Relaxed structures: amorphous SiO2/HfO2 with an oxide layer of 50% W and 50% Yb

Each slab has the added oxide between SiO2 below and HfO2 above. Learned potentials melted, quenched and relaxed it. DFT then relaxed only its middle, for up to 12 steps.

A slab (Hf24O114Si24W4Yb4), relaxed in r2SCAN:
170
Lattice="10.5 0 0 0 10.5 0 0 0 30" pbc="T T F"
O 7.592 0.254 5.296
O 5.003 0.852 5.286
O 8.409 8.034 5.301
O 10.147 10.115 5.522
O 2.281 0.068 5.572
O 4.732 4.597 5.736
O 7.334 5.437 5.673
O 6.743 2.852 5.841
Si 8.635 9.6 5.823
Si 6.46 1.243 5.956
O 3.147 2.494 6.039
O 2.041 4.934 6.009
Si 3.574 0.929 6.084
O 9.927 5.965 6.106
Si 8.407 6.592 6.131
Si 6.264 4.363 6.291
Si 3.355 4.049 6.424
Si 0.918 10.482 6.47
Si 0.693 5.272 6.877
O 0.814 1.424 7.193
O 8.428 9.501 7.432
O 6.341 0.931 7.548
O 0.218 3.897 7.542
O 3.861 0.274 7.56
O 7.872 6.981 7.623
O 5.873 8.886 7.739
O 0.94 9.397 7.674
O 6.105 4.55 7.923
O 3.555 4.084 8.05
O 1.153 6.205 8.105
Si 7.405 8.448 8.128
Si 5.293 10.36 8.201
Si 0.314 2.493 8.283
O 9.287 2.164 8.676
Si 4.897 4.13 8.963
Si 0.667 9.457 9.284
O 1.27 2.541 9.61
Si 0.66 6.438 9.616
O 5.352 2.752 9.685
O 0.204 7.973 9.671
O 7.278 8.399 9.737
O 5.307 0.152 9.812
O 9.942 10.424 9.784
O 2.037 9.897 10.042
Si 9.146 1.315 10.061
O 4.667 5.198 10.108
O 9.922 5.5 10.155
O 7.581 1.239 10.386
Si 6.001 1.496 10.43
O 1.876 6.109 10.625
O 7.563 6.284 11.117
Si 0.982 2.444 11.234
Si 6.829 7.738 11.167
O 9.881 2.103 11.292
Si 9.071 5.911 11.491
O 5.34 7.115 11.605
Si 4.868 5.559 11.662
Si 2.223 10.118 11.667
O 1.768 1.195 11.912
O 1.394 3.844 11.971
O 9.686 7.293 12.048
O 5.693 1.653 12.065
Si 1.954 5.384 12.079
O 7.019 8.908 12.236
O 1.241 8.982 12.28
O 3.668 9.929 12.302
O 5.761 4.385 12.388
O 3.503 5.388 12.496
O 9.001 4.724 12.612
Si 0.423 7.786 12.984
Yb 5.553 10.058 13.069
Si 5.756 2.951 13.18
O 1.237 6.352 13.167
O 7.288 2.944 13.754
O 4.628 2.596 14.265
W 8.154 4.588 14.336
O 10.363 8.345 14.338
O 8.012 6.386 14.389
O 6.147 9.766 15.041
O 9.494 4.17 15.394
Yb 8.789 8.036 15.529
O 6.702 4.603 15.591
O 1.62 3.973 15.806
Yb 3.302 2.542 15.943
O 10.072 6.508 16.413
O 10.014 9.793 16.403
O 1.771 1.037 16.54
W 0.538 5.027 16.802
Hf 5.845 9.848 16.911
O 4.515 1.091 17.202
O 4.107 4.173 17.178
O 4.512 8.453 17.175
O 7.282 0.813 17.369
Hf 6.103 4.247 17.389
O 7.649 8.618 17.444
O 1.884 8.774 17.358
W 0.861 10.261 17.409
O 7.824 3.263 17.829
O 1.881 5.763 17.845
O 10.284 4.134 18.138
O 10.006 1.38 18.179
W 8.302 1.564 18.617
O 6.606 5.701 18.593
Hf 3.409 8.527 18.762
O 2.646 2.77 19.029
Hf 3.245 4.804 18.971
O 5.385 3.065 19.141
Hf 8.681 8.496 19.121
O 10.435 9.596 19.055
Hf 4.192 1.322 19.222
O 4.139 6.609 19.199
O 9.663 6.705 19.229
O 5.077 9.926 19.195
O 2.421 10.408 19.267
Yb 8.565 4.797 19.391
O 7.942 10.45 19.735
O 8.062 2.613 20.18
O 1.875 7.978 20.27
O 7.137 7.995 20.31
O 1.738 4.815 20.41
Hf 5.708 6.468 20.474
Hf 0.472 6.484 20.745
Hf 1.731 2.732 20.824
Hf 0.987 9.789 20.76
O 5.798 1.215 20.939
O 7.02 4.999 20.945
Hf 6.209 9.771 20.884
O 0.447 1.26 21.019
Hf 6.181 3.219 20.992
O 4.465 4.712 21.013
O 3.366 1.551 21.132
O 9.732 4.917 21.175
O 4.74 8.305 21.154
O 9.93 8.379 21.18
O 2.591 3.073 22.693
O 7.84 3.076 22.704
O 2.588 6.577 22.697
O 7.835 6.579 22.709
O 2.586 10.068 22.693
O 7.834 10.072 22.706
O 5.12 3.072 22.894
O 10.367 3.074 22.898
O 5.118 6.572 22.891
O 10.364 6.574 22.898
O 5.115 10.07 22.899
O 10.363 10.069 22.902
Hf 4.006 1.321 23.176
Hf 9.254 1.322 23.187
Hf 4.004 4.822 23.175
Hf 9.252 4.822 23.19
Hf 4.001 8.32 23.178
Hf 9.248 8.322 23.192
Hf 1.344 3.07 24.281
Hf 6.589 3.071 24.287
Hf 1.339 6.571 24.283
Hf 6.584 6.571 24.291
Hf 1.343 10.068 24.282
Hf 6.588 10.07 24.291
O 2.637 1.318 24.646
O 2.638 4.817 24.65
O 0.197 1.322 24.71
O 5.442 1.323 24.71
O 7.884 1.323 24.659
O 0.196 4.824 24.712
O 5.441 4.824 24.707
O 7.884 4.819 24.665
O 0.195 8.319 24.714
O 2.637 8.323 24.657
O 5.441 8.318 24.71
O 7.884 8.326 24.67

A slab (Hf24O114Si24W4Yb4), relaxed in r2SCAN:
170
Lattice="10.5 0 0 0 10.5 0 0 0 30" pbc="T T F"
O 1.678 7.81 5.17
O 2.26 10.498 5.402
O 1.025 2.388 5.612
O 9.948 6.637 5.635
O 1.518 5.007 5.667
O 4.038 8.484 5.822
O 7.526 5.428 5.941
Si 2.509 8.99 5.928
Si 1.042 6.544 5.951
Si 2.102 1.363 6.277
O 3.497 2.172 6.267
O 5.747 3.474 6.342
O 5.216 6.1 6.302
O 5.687 0.768 6.427
Si 0.705 3.779 6.387
O 9.637 4.157 6.36
Si 9.001 5.64 6.489
Si 6.244 4.941 6.788
Si 4.938 7.596 6.83
Si 4.978 2.168 6.882
O 6.199 8.6 7.102
O 2.074 9.091 7.48
O 1.365 6.654 7.55
Si 6.011 10.142 7.569
O 1.629 1.094 7.826
O 0.963 3.523 7.989
O 8.922 6.267 7.981
O 7.383 0.137 8.236
O 4.189 7.248 8.198
O 9.574 1.588 8.286
O 6.573 4.87 8.395
O 4.911 2.234 8.525
Si 1.471 7.997 8.475
Si 0.591 2.062 8.629
O 4.709 10.22 8.594
O 10.448 8.305 8.902
Si 8.236 1.189 9.104
Si 9.491 7.025 9.28
O 7.449 2.555 9.364
Si 4.526 1.111 9.587
O 3.541 5.083 9.598
Si 3.71 6.714 9.638
Si 6.883 4.009 9.755
O 2.314 7.571 9.796
O 10.284 5.872 10.148
O 8.319 7.608 10.246
O 0.665 2.031 10.26
O 3.478 2.202 10.339
O 8.512 0.377 10.457
Si 3.923 3.818 10.616
O 5.56 3.858 10.666
O 8.032 4.657 10.695
O 5.516 0.657 10.758
O 4.685 7.215 10.83
Si 9.458 5.106 11.331
Si 0.364 2.288 11.848
O 10.275 3.835 11.948
Si 8.282 7.643 11.882
Si 8.57 0.182 12.045
O 3.279 4.263 12.008
Si 5.526 0.326 12.335
Si 5.176 7.694 12.31
O 9.13 6.326 12.399
O 6.778 7.45 12.412
O 8.871 9.098 12.37
O 9.778 1.205 12.46
O 4.999 9.309 12.557
O 7.108 0.52 12.746
O 1.742 2.099 12.692
O 4.459 1.342 13.03
O 4.371 6.862 13.419
Si 3.005 1.759 13.662
Yb 3.02 5.362 13.676
O 1.227 6.486 14.268
O 3.369 3.155 14.552
O 2.585 0.67 14.735
O 9.996 2.779 14.792
O 5.7 4.259 15.615
O 10.312 8.819 15.603
W 1.115 7.596 15.674
O 2.614 8.507 15.845
O 3.082 5.24 16.03
O 7.545 9.635 15.976
W 4.091 3.801 16.253
W 9.619 3.224 16.405
O 8.656 4.739 16.423
Yb 2.837 0.054 16.626
O 4.95 9.947 16.895
W 6.335 8.835 17.007
O 3.737 2.087 17.075
Yb 9.46 10.137 17.122
O 8.588 1.912 17.202
Yb 6.718 5.35 17.21
O 5.123 7.318 17.225
O 0.852 0.522 17.335
O 0.874 6.808 17.275
O 7.684 7.321 17.317
O 0.666 3.249 17.373
O 4.684 4.137 18.041
O 6.87 9.299 18.709
O 7.251 4.016 18.823
O 9.797 8.66 18.836
Hf 0.941 1.797 18.913
O 2.649 8.503 18.934
O 2.868 0.676 18.973
O 9.536 0.701 19.121
Hf 4.29 2.208 19.133
O 2.728 6.002 19.118
Hf 4.317 7.253 19.145
O 6.189 1.349 19.226
O 9.676 6.139 19.224
O 6.265 6.387 19.273
Hf 0.988 7.213 19.284
Hf 8.105 7.442 19.337
Hf 8.087 2.238 19.474
O 2.396 3.086 19.649
O 10.019 3.11 19.713
O 4.688 8.846 20.368
Hf 2.764 9.884 20.508
O 4.698 3.582 20.611
Hf 2.917 4.723 20.633
Hf 6.336 4.781 20.574
Hf 9.78 9.874 20.612
Hf 6.242 10.225 20.56
Hf 9.575 4.764 20.671
O 0.974 8.657 20.796
O 7.997 8.836 20.812
O 1.016 0.749 20.887
O 4.434 0.796 21.028
O 1.001 5.736 20.991
O 4.462 6.099 21.025
O 7.977 0.856 21.071
O 7.908 3.525 21.092
O 7.992 6.107 21.078
O 2.741 4.906 22.699
O 6.243 4.906 22.701
O 9.743 4.908 22.703
O 2.743 10.156 22.688
O 6.24 10.159 22.689
O 9.743 10.162 22.687
O 2.742 2.183 22.883
O 6.242 2.183 22.886
O 9.742 2.187 22.884
O 2.743 7.43 22.894
O 6.243 7.431 22.892
O 9.743 7.433 22.883
Hf 0.991 1.068 23.17
Hf 4.491 1.067 23.169
Hf 7.992 1.069 23.169
Hf 0.992 6.316 23.183
Hf 4.492 6.316 23.184
Hf 7.993 6.315 23.184
Hf 2.742 3.648 24.279
Hf 6.242 3.648 24.281
Hf 9.743 3.649 24.282
Hf 2.743 8.905 24.275
Hf 6.244 8.905 24.275
Hf 9.743 8.903 24.27
O 0.991 10.194 24.641
O 4.49 10.195 24.642
O 7.989 10.195 24.638
O 0.992 2.499 24.701
O 4.491 2.5 24.699
O 7.992 2.5 24.703
O 0.993 4.942 24.655
O 4.491 4.942 24.654
O 7.991 4.941 24.657
O 0.988 7.754 24.705
O 4.493 7.755 24.707
O 7.996 7.756 24.704

A slab (Hf24O114Si24W4Yb4), relaxed in r2SCAN:
170
Lattice="10.5 0 0 0 10.5 0 0 0 30" pbc="T T F"
O 0.426 2.668 5.188
O 3.056 2.138 5.31
O 5.72 2.302 5.253
O 8.345 2.953 5.34
O 6.562 4.777 5.819
Si 6.883 3.196 5.948
Si 9.728 3.36 6.048
Si 4.426 1.811 6.101
Si 1.737 2.535 6.144
O 4.343 6.039 6.143
O 10.031 4.957 6.173
O 3.531 8.483 6.221
O 1.696 6.511 6.322
O 4.562 0.267 6.477
Si 3.181 6.99 6.723
O 1.871 3.975 6.912
Si 5.746 5.693 6.867
Si 0.891 5.282 7.013
O 1.403 1.349 7.22
Si 4.098 9.515 7.344
O 6.633 6.939 7.355
O 4.299 2.592 7.524
O 6.863 2.815 7.543
O 9.836 2.84 7.603
O 9.449 0.381 8.078
Si 0.095 1.511 8.175
O 5.412 4.876 8.229
O 5.341 8.984 8.233
Si 5.512 3.273 8.343
O 3.284 7.019 8.357
O 7.892 8.933 8.405
O 2.936 9.624 8.495
O 0.522 5.616 8.552
Si 6.588 8.017 8.559
Si 8.505 10.182 9.202
Si 2.812 8.235 9.406
O 0.643 1.766 9.665
O 5.394 2.723 9.826
O 7.291 0.606 9.876
O 6.566 7.324 10.002
O 1.408 7.63 9.972
Si 0.996 6.032 10.062
O 9.403 9.737 10.474
O 2.302 5.226 10.67
O 3.679 8.65 10.73
O 6.69 4.783 10.843
O 2.7 0.615 10.922
O 10.286 5.681 11.04
Si 1.361 1.526 11.092
Si 5.733 3.549 11.155
Si 6.75 6.367 11.293
Si 6.728 0.801 11.401
O 5.294 0.066 11.611
Si 3.727 10.042 11.576
O 1.865 2.898 11.767
O 4.371 4.015 11.855
Si 2.704 4.254 11.92
O 0.202 0.911 12.037
O 6.485 2.362 12.024
O 8.144 6.602 12.048
Si 9.52 10.291 12.003
O 5.504 6.599 12.266
O 8.003 0.438 12.357
Si 9.41 5.601 12.422
O 8.817 4.117 12.744
O 9.822 9.204 13.095
O 3.144 9.878 13.089
O 2.74 4.84 13.406
Hf 4.499 5.824 13.712
O 10.278 6.098 13.674
O 3.316 7.353 13.7
Yb 7.711 2.992 14.005
Si 2.978 8.777 14.259
O 6.13 4.664 14.475
O 6.895 9.417 14.797
O 9.203 1.491 14.87
Yb 9.048 8.957 14.946
O 8.131 6.905 15.07
O 1.592 8.677 15.1
O 5.421 6.901 15.286
O 4.091 9.186 15.405
O 8.291 4.271 15.586
Yb 10.175 5.568 15.645
W 7.024 5.674 15.911
O 0.496 3.569 15.981
W 5.79 8.764 16
W 10.266 1.974 16.262
O 6.127 2.159 16.254
O 10.181 7.744 16.39
Si 1.32 7.943 16.557
O 1.08 0.848 16.663
O 1.66 6.365 16.841
O 6.816 7.608 17.1
O 8.911 9.79 17.074
O 5.772 10.059 17.25
O 5.97 5.204 17.329
O 3.654 1.141 17.363
O 8.645 5.838 17.397
W 5.41 1.509 17.706
O 1.836 8.871 17.719
O 9.28 2.032 17.755
Hf 8.702 7.886 17.931
Hf 2.162 0.226 18.513
O 4.951 2.922 18.784
Hf 8.78 0.371 18.933
O 6.875 1.218 18.989
Yb 1.794 5.714 18.997
O 0.211 4.217 19.081
O 7.676 9.154 19.122
O 7.309 3.986 19.312
O 10.056 7.116 19.318
O 3.712 9.875 19.266
O 0.177 10.153 19.331
O 3.655 4.87 19.359
Hf 8.909 5.136 19.384
Hf 5.617 5.327 19.361
O 2.012 1.923 19.837
O 7.51 6.55 19.767
O 5.141 7.183 20.07
O 2.05 7.318 20.308
O 9.017 1.771 20.475
Hf 3.708 3.069 20.593
Hf 6.925 2.551 20.713
Hf 0.3 2.952 20.692
Hf 3.703 8.536 20.668
Hf 0.363 8.579 20.654
Hf 7.007 8.255 20.75
O 5.185 1.762 21.029
O 5.529 4.274 21.137
O 1.928 4.13 21.206
O 9.224 4.354 21.206
O 8.947 9.198 21.212
O 5.511 9.432 21.244
O 1.971 9.642 21.242
O 0.233 3.044 22.814
O 3.735 3.044 22.811
O 7.242 3.042 22.814
O 0.232 8.296 22.803
O 3.734 8.296 22.804
O 7.238 8.291 22.806
O 0.232 0.323 22.998
O 3.736 0.323 23
O 7.236 0.319 22.995
O 0.231 5.57 23.006
O 3.732 5.569 23.007
O 7.235 5.569 23.006
Hf 1.98 4.455 23.297
Hf 5.483 4.457 23.298
Hf 8.983 4.452 23.301
Hf 1.982 9.708 23.284
Hf 5.484 9.706 23.288
Hf 8.984 9.702 23.284
Hf 0.232 1.787 24.393
Hf 3.735 1.791 24.393
Hf 7.236 1.784 24.393
Hf 0.231 7.043 24.39
Hf 3.731 7.045 24.39
Hf 7.234 7.041 24.393
O 1.983 0.641 24.813
O 5.488 0.641 24.816
O 8.982 0.636 24.814
O 1.985 3.082 24.768
O 5.482 3.083 24.768
O 8.984 3.079 24.776
O 1.98 5.894 24.821
O 5.483 5.897 24.82
O 8.981 5.892 24.823
O 1.98 8.336 24.756
O 5.479 8.337 24.762
O 8.983 8.334 24.762

A slab (Hf24O114Si24W4Yb4), relaxed in r2SCAN:
170
Lattice="10.5 0 0 0 10.5 0 0 0 30" pbc="T T F"
O 8.34 2.939 5.201
O 9.342 5.638 5.44
O 2.795 9.296 5.631
O 4.373 0.968 5.789
O 0.444 3.66 5.799
O 0.24 7.899 5.764
Si 9.357 4.074 5.887
O 2.63 5.498 5.905
O 7.881 7.636 6.161
O 5.598 9.187 6.211
O 5.832 3.13 6.329
Si 9.432 7.019 6.308
Si 4.148 9.952 6.336
O 2.979 3.093 6.406
Si 1.805 4.212 6.531
O 5.072 6.774 6.499
Si 1.552 8.604 6.504
Si 4.413 2.364 6.637
Si 7.42 2.819 6.609
Si 6.339 7.835 6.775
Si 3.541 6.37 6.954
O 8.438 3.956 7.285
O 2.469 7.542 7.368
O 0.802 9.751 7.367
O 7.462 1.465 7.542
O 9.897 6.681 7.848
O 3.784 10.035 7.929
O 1.189 4.68 7.988
O 4.423 2.023 8.226
O 3.766 5.393 8.228
O 6.7 7.83 8.353
Si 0.62 0.262 8.607
O 9.77 1.144 8.593
O 1.883 1.278 8.607
Si 3.447 0.871 8.79
Si 0.252 5.694 8.849
Si 8.202 1.289 8.997
Si 4.082 6.169 9.678
O 3.658 7.767 9.7
O 8.231 2.661 9.849
O 9.584 5.155 9.882
O 5.673 6.135 9.947
O 1.272 6.326 9.917
Si 6.515 7.509 9.891
O 7.503 0.197 9.98
O 0.547 10.02 10.081
O 3.81 0.106 10.238
O 7.95 7.186 10.549
O 5.787 8.753 10.597
Si 4.162 9.017 10.669
O 3.455 5.403 10.931
Si 8.575 5.767 10.975
O 1.443 3.87 11.08
Si 1.851 5.456 11.19
O 7.476 4.621 11.342
Si 8.104 3.123 11.388
Si 7.579 0.344 11.626
Si 0.28 10.397 11.674
O 0.994 1.356 11.928
O 9.138 0.101 11.953
O 7.069 1.945 11.96
Si 1.896 2.68 12.093
O 3.457 2.394 12.205
O 3.698 8.77 12.178
O 9.34 3.1 12.381
O 9.204 6.121 12.463
O 1.496 6.209 12.531
O 6.437 10.226 12.595
O 0.819 9.296 12.687
Yb 5.135 1.646 13.128
Yb 2.226 7.959 13.409
O 1.469 3.39 13.568
O 7.417 7.915 13.627
W 8.449 6.54 14.106
Yb 9.86 3.156 14.339
Hf 5.841 9.184 14.318
O 4.34 0.064 14.376
O 8.305 4.659 14.542
O 4.953 7.454 14.46
O 2.996 5.749 14.589
Si 2.148 4.386 14.723
O 9.898 0.951 14.785
O 5.589 2.853 14.776
O 9.837 7.252 14.924
O 7.053 0.339 15.108
O 0.716 4.704 15.45
O 3.084 3.311 15.509
O 2.706 8.393 15.708
O 7.488 6.508 15.905
W 8.614 0.62 15.96
Si 4.622 3.144 16.021
Hf 3.922 6.894 16.014
O 8.331 2.568 16.142
O 8.689 9.283 16.282
Yb 3.471 10.338 16.291
Hf 7.554 4.441 16.535
O 5.303 9.133 16.478
O 5.25 4.561 16.676
Hf 9.122 7.398 16.98
O 4.507 1.873 17.07
O 0.554 6.923 17.113
O 2.66 5.482 17.206
O 0.676 3.287 17.438
O 9.212 5.255 17.366
W 0.898 5.179 17.483
O 9.402 0.709 17.761
O 2.095 0.735 17.872
O 4.843 6.95 18.046
Hf 5.865 8.725 18.371
O 10.108 8.658 18.392
O 6.884 4.063 18.451
O 7.648 7.597 18.508
Hf 0.369 1.849 18.705
Hf 3.564 1.577 18.94
Hf 5.025 5.102 18.901
O 3.688 3.617 18.966
O 7.338 10.228 19.003
O 4.752 10.354 18.961
O 1.041 5.167 19.347
W 9.149 9.804 19.32
O 9.548 2.943 19.73
O 1.872 2.233 20.013
O 10.271 0.385 20.144
Hf 7.872 3.747 20.236
Hf 2.321 4.13 20.433
O 6.34 5.468 20.356
Hf 7.527 7.019 20.499
O 6.027 8.587 20.484
O 7.058 1.949 20.591
Hf 6.01 0.346 20.661
O 3.826 5.347 20.741
O 4.382 1.574 20.841
O 8.877 8.726 20.814
O 8.867 5.492 20.855
O 2.576 0.12 22.49
O 7.827 0.119 22.48
O 2.576 3.619 22.489
O 7.827 3.618 22.479
O 2.577 7.117 22.49
O 7.828 7.118 22.479
O 5.102 0.114 22.684
O 10.354 0.114 22.681
O 5.102 3.614 22.684
O 10.354 3.615 22.679
O 5.102 7.113 22.683
O 10.355 7.115 22.677
Hf 3.989 1.865 22.976
Hf 9.241 1.864 22.964
Hf 3.989 5.364 22.976
Hf 9.241 5.365 22.964
Hf 3.99 8.864 22.974
Hf 9.242 8.864 22.964
Hf 1.324 0.113 24.072
Hf 6.578 0.113 24.066
Hf 1.324 3.614 24.072
Hf 6.578 3.613 24.066
Hf 1.323 7.114 24.071
Hf 6.578 7.113 24.065
O 2.618 1.867 24.448
O 7.871 1.867 24.436
O 2.618 5.364 24.447
O 7.871 5.366 24.434
O 2.619 8.866 24.446
O 7.87 8.865 24.434
O 0.177 1.864 24.492
O 5.431 1.863 24.497
O 0.177 5.365 24.493
O 5.431 5.364 24.497
O 0.176 8.863 24.494
O 5.431 8.863 24.497

A slab (Hf24O114Si24W4Yb4), relaxed in r2SCAN:
170
Lattice="10.5 0 0 0 10.5 0 0 0 30" pbc="T T F"
O 6.88 1.986 5.277
O 9.453 3.037 5.266
O 0.9 5.006 5.37
O 8.8 5.603 5.491
O 7.811 8.13 5.512
O 8.746 0.333 5.65
O 3.539 5.602 5.668
O 6.226 5.941 5.77
O 4.389 0.881 5.929
Si 8.409 1.913 5.853
Si 9.922 4.499 5.886
O 1.839 7.519 5.881
O 4.967 3.49 5.975
Si 2.026 5.938 6.134
Si 7.684 6.596 6.113
Si 5.539 1.998 6.199
O 10.185 8.838 6.199
O 2.057 10.131 6.181
Si 4.941 5.082 6.286
Si 8.664 9.329 6.26
Si 1.22 8.806 6.623
Si 3.386 0.126 6.97
O 8.416 2.32 7.424
O 10.035 4.465 7.515
O 5.978 1.661 7.745
O 1.813 5.718 7.735
O 7.998 6.759 7.728
O 3.985 9.291 7.656
O 8.048 9.364 7.78
O 4.933 5.23 7.89
O 3.024 1.074 8.214
O 1.264 8.725 8.245
O 1.68 3.224 8.312
Si 0.859 4.606 8.429
O 5.887 7.891 8.439
Si 7.259 2.281 8.539
Si 7.469 8.053 8.58
Si 4.512 8.521 8.957
Si 2.842 2.385 9.1
O 6.733 3.712 9.151
Si 5.265 4.427 9.241
O 4.152 3.273 9.32
O 3.532 7.353 9.504
O 10.162 10.479 9.503
O 7.867 1.416 9.745
Si 0.749 9.267 9.691
O 0.487 4.903 9.952
O 7.762 8.16 10.153
O 4.895 9.517 10.165
Si 9.13 0.758 10.497
O 5.075 5.453 10.498
O 2.61 1.827 10.607
O 0.108 8.096 10.6
O 1.981 9.835 10.588
Si 3.849 6.481 10.851
O 9.964 1.874 11.318
O 2.592 5.621 11.351
Si 2.578 0.497 11.53
Si 1.07 5.07 11.453
Si 7.808 8.811 11.649
O 8.525 10.251 11.584
Si 4.831 9.14 11.745
O 4.218 7.633 11.957
O 0.132 6.091 12.242
Si 10.362 7.687 12.181
O 1.042 3.674 12.255
O 6.342 9.052 12.312
O 3.88 10.355 12.29
O 8.77 7.87 12.53
Si 0.403 2.226 12.575
O 1.645 1.092 12.757
O 0.788 8.508 13.184
O 10.318 2.094 14.055
O 7.061 2.184 14.412
O 4.301 1.423 15.047
O 1.987 3.545 15.018
O 0.692 6.235 14.952
Yb 1.942 1.375 15.102
Yb 1.536 8.207 15.091
O 4.998 4.09 15.151
O 2.768 9.888 15.265
O 9.029 10.25 15.439
W 5.717 2.581 15.545
Yb 8.838 2.186 15.646
W 0.91 4.71 15.818
O 3.189 6.976 15.949
O 9.78 4.056 16.063
O 5.399 8.57 16.577
Hf 4.185 10.381 16.593
O 0.324 1.228 16.706
O 7.051 3.19 16.88
O 0.511 8.882 16.921
O 5.614 1.254 17.123
W 9.633 10.137 17.083
O 2.799 1.276 17.208
O 5.466 5.774 17.259
W 4.338 7.234 17.275
O 1.632 4.961 17.431
O 8.485 1.178 17.62
O 3.461 9.002 17.963
O 8.4 9.11 18.045
Hf 6.904 1.945 18.595
Hf 1.55 1.671 18.657
O 3.113 6.623 18.797
O 5.431 3.464 19.03
Hf 6.512 5.225 18.985
O 0.192 10.496 18.979
O 0.232 3.36 19.059
O 5.505 7.251 19.121
O 0.489 6.886 19.243
Yb 1.676 8.76 19.152
O 5.976 10.445 19.282
O 7.922 3.849 19.412
Hf 6.936 8.658 19.409
O 2.661 3.218 19.473
Hf 1.527 5.073 19.452
O 7.942 6.622 19.556
O 2.692 0.468 19.779
O 8.261 1.473 20.281
Hf 9.454 3.228 20.541
Hf 4.237 3.531 20.611
Hf 4.127 6.97 20.643
Hf 9.585 7.092 20.613
Hf 4.366 10.344 20.613
Hf 9.576 0.003 20.681
O 3.097 8.622 20.755
O 8.338 8.871 20.77
O 5.56 5.234 20.912
O 2.937 5.274 20.919
O 10.462 5.133 21.02
O 0.228 1.669 21.136
O 5.092 1.726 21.117
O 0.302 8.748 21.087
O 5.601 8.653 21.145
O 4.311 3.444 22.741
O 9.56 3.439 22.733
O 4.311 6.944 22.74
O 9.559 6.943 22.733
O 4.312 10.447 22.741
O 9.561 10.444 22.737
O 1.591 3.446 22.928
O 6.84 3.447 22.935
O 1.59 6.944 22.933
O 6.84 6.948 22.94
O 1.592 10.443 22.932
O 6.841 10.449 22.935
Hf 0.476 1.694 23.214
Hf 5.726 1.697 23.224
Hf 0.478 5.193 23.215
Hf 5.728 5.197 23.225
Hf 0.478 8.694 23.217
Hf 5.729 8.698 23.223
Hf 3.062 3.444 24.324
Hf 8.316 3.444 24.322
Hf 3.064 6.943 24.325
Hf 8.318 6.944 24.325
Hf 3.064 10.444 24.324
Hf 8.315 10.446 24.324
O 1.919 1.696 24.74
O 4.362 1.694 24.701
O 7.17 1.697 24.749
O 9.614 1.695 24.693
O 1.919 5.194 24.745
O 4.362 5.195 24.7
O 9.614 5.192 24.69
O 1.92 8.695 24.746
O 4.362 8.694 24.697
O 9.614 8.689 24.693
O 7.172 5.195 24.751
O 7.172 8.7 24.75
